Relaxed surfaces of HfTiN (Pmn21)

Miller indices refer to the conventional cell with roughly a = 3.1 Å, b = 5.1 Å, c = 5.1 Å. A slab's termination, or an adsorbate's site, needn't be the most stable one. Unless it was free, the lattice is the bulk crystal's, which may come from another functional.

A (021) slab (10 Hf, 10 N and 10 Ti atoms), relaxed in r2SCAN with the first 9 atoms held:
30
Lattice="3.1364 0 0 0 11.4089 0 0 0 25.6752" pbc="T T F"
Ti 0 4.687 11.076
Hf 1.568 10.134 11.219
N 1.568 0.751 12.137
Ti 1.568 2.742 12.842
Hf 0 8.18 12.968
N 0 4.1 13.105
Ti 0 0.174 13.394
Hf 1.568 5.621 13.538
N 1.568 7.647 14.456
N 1.568 9.822 8.33
N 0 1.597 8.404
Hf 0 5.847 8.431
Ti 1.568 0.313 8.452
Hf 1.568 3.196 8.827
Ti 0 8.827 8.778
N 1.568 5.226 9.762
Ti 1.568 7.149 10.642
Hf 0 1.374 10.717
N 0 8.589 10.791
Ti 1.568 9.605 15.232
Hf 0 3.681 15.283
N 0 10.971 15.44
Ti 0 7.047 15.715
Hf 1.568 1.101 15.839
N 1.568 3.16 16.795
Ti 1.568 5.209 17.426
Hf 0 10.674 17.63
Ti 0 2.589 17.906
N 0 6.56 17.876
Hf 1.568 8.02 18.075

A (021) slab (20 Hf, 20 N and 20 Ti atoms), relaxed in r2SCAN with the first 24 atoms held:
60
Lattice="6.2729 0 0 0 11.4089 0 0 0 26.5934" pbc="T T F"
Ti 0 4.687 11.076
Ti 3.136 4.687 11.076
Hf 1.568 10.134 11.219
Hf 4.705 10.134 11.219
N 1.568 0.751 12.137
N 4.705 0.751 12.137
Ti 1.568 2.742 12.842
Ti 4.705 2.742 12.842
Hf 0 8.18 12.968
Hf 3.136 8.18 12.968
N 0 4.1 13.105
N 3.136 4.1 13.105
Ti 0 0.174 13.394
Ti 3.136 0.174 13.394
Hf 1.568 5.621 13.538
Hf 4.705 5.621 13.538
N 1.568 7.647 14.456
N 4.705 7.647 14.456
Ti 1.568 9.638 15.161
Ti 4.705 9.638 15.161
Hf 0 3.667 15.286
Hf 3.136 3.667 15.286
N 0 10.996 15.424
N 3.136 10.996 15.424
N 1.568 9.787 8.273
N 3.159 1.556 8.401
N 6.25 1.556 8.401
Hf 3.143 5.851 8.424
Hf 6.267 5.851 8.424
Ti 1.568 0.276 8.451
Ti 4.705 0.271 8.467
Hf 1.568 3.179 8.821
Hf 4.705 3.181 8.826
Ti 3.144 8.854 8.807
Ti 6.265 8.854 8.807
N 1.568 5.224 9.752
N 4.705 5.233 9.769
Ti 1.568 7.166 10.618
Ti 4.705 7.192 10.609
Hf 0.002 1.358 10.702
Hf 3.134 1.358 10.702
N 0.008 8.602 10.807
N 3.129 8.602 10.807
Ti 0.001 7.051 15.713
Ti 3.135 7.051 15.713
Hf 1.568 1.106 15.799
Hf 4.705 1.107 15.827
N 1.568 3.145 16.792
N 4.705 3.147 16.795
Ti 1.568 5.183 17.428
Ti 4.705 5.189 17.414
Hf 3.141 10.723 17.683
Hf 6.268 10.723 17.683
Ti 0.005 2.566 17.906
Ti 3.131 2.566 17.906
N 0.017 6.536 17.894
N 3.12 6.536 17.894
Hf 1.568 7.985 18.026
Hf 4.705 7.969 18.128
N 4.705 9.913 18.687

A (011) slab (8 Hf, 8 N and 8 Ti atoms), relaxed in r2SCAN with the first 10 atoms held:
24
Lattice="3.1364 0 0 0 7.2751 0 0 0 28.8649" pbc="T T F"
Hf 1.568 0.75 12.492
N 0 6.446 12.567
N 1.568 2.963 12.717
Ti 1.568 5.075 12.75
Ti 0 2.816 14.093
Hf 0 6.73 14.772
Hf 1.568 4.486 16.129
N 0 2.907 16.203
Ti 1.568 1.536 16.387
N 1.568 6.699 16.353
Hf 0 6.576 7.629
Hf 1.568 4.216 8.784
N 0 2.658 8.903
N 1.568 6.436 9.097
Ti 1.568 1.325 9.176
Ti 0 6.301 10.456
Hf 0 3.022 11.152
Ti 0 6.6 17.722
Hf 0 3.092 18.39
Hf 1.568 0.862 19.91
Ti 1.568 5.261 19.861
N 0 6.616 19.924
N 1.568 3.132 19.98
Ti 0 3.096 21.201

A (111) slab (10 Hf, 10 N and 10 Ti atoms), relaxed in r2SCAN with the first 12 atoms held:
30
Lattice="5.9651 0 0 -1.6491 5.8565 0 0 0 25.8783" pbc="T T F"
N 1.037 4.908 11.253
Ti -0.196 1.287 12.25
Hf -0.77 4.277 12.392
N 4.019 2.395 12.539
Ti 2.787 0.68 12.561
Hf 2.212 3.688 12.694
N 1.037 0.266 13.628
Ti 4.12 2.503 14.625
Hf 3.546 5.493 14.767
Ti 1.137 1.895 14.936
N 2.37 3.61 14.914
Hf 0.563 4.903 15.069
N 1.402 0.01 7.622
Hf 2.506 1.889 7.648
Ti 1.509 4.809 7.706
Hf 5.519 1.187 7.962
Ti 4.53 4.205 8.005
N 2.702 3.68 8.891
Ti 1.49 0.086 9.885
Hf 0.879 3.061 9.991
N -0.313 1.192 10.15
Ti 2.827 5.309 10.197
Hf 3.845 2.438 10.307
N 5.329 1.433 16.024
Ti 2.441 3.773 17.01
Hf 3.507 0.893 17.154
Ti -0.42 3.065 17.21
Hf 0.534 0.173 17.393
N 0.669 4.839 17.406
N 3.816 2.834 17.933

A (010) slab (6 Hf, 6 N and 6 Ti atoms), relaxed in r2SCAN:
18
Lattice="3.1364 0 0 0 5.074 0 0 0 29.9583" pbc="T T F"
Ti 1.568 3.914 7.728
N 0 5.007 8.225
Hf 1.568 1.242 9.251
Hf 0 3.776 10.188
N 1.568 2.503 11.126
Ti 0 1.367 11.932
Ti 1.568 3.895 12.767
N 0 5.043 13.565
Hf 1.568 1.161 14.587
Hf 0 3.698 15.371
N 1.568 2.506 16.393
Ti 0 1.358 17.192
Ti 1.568 3.904 18.026
N 0 5.04 18.833
Hf 1.568 1.239 19.771
Hf 0 3.779 20.708
N 1.568 2.47 21.733
Ti 0 1.377 22.231
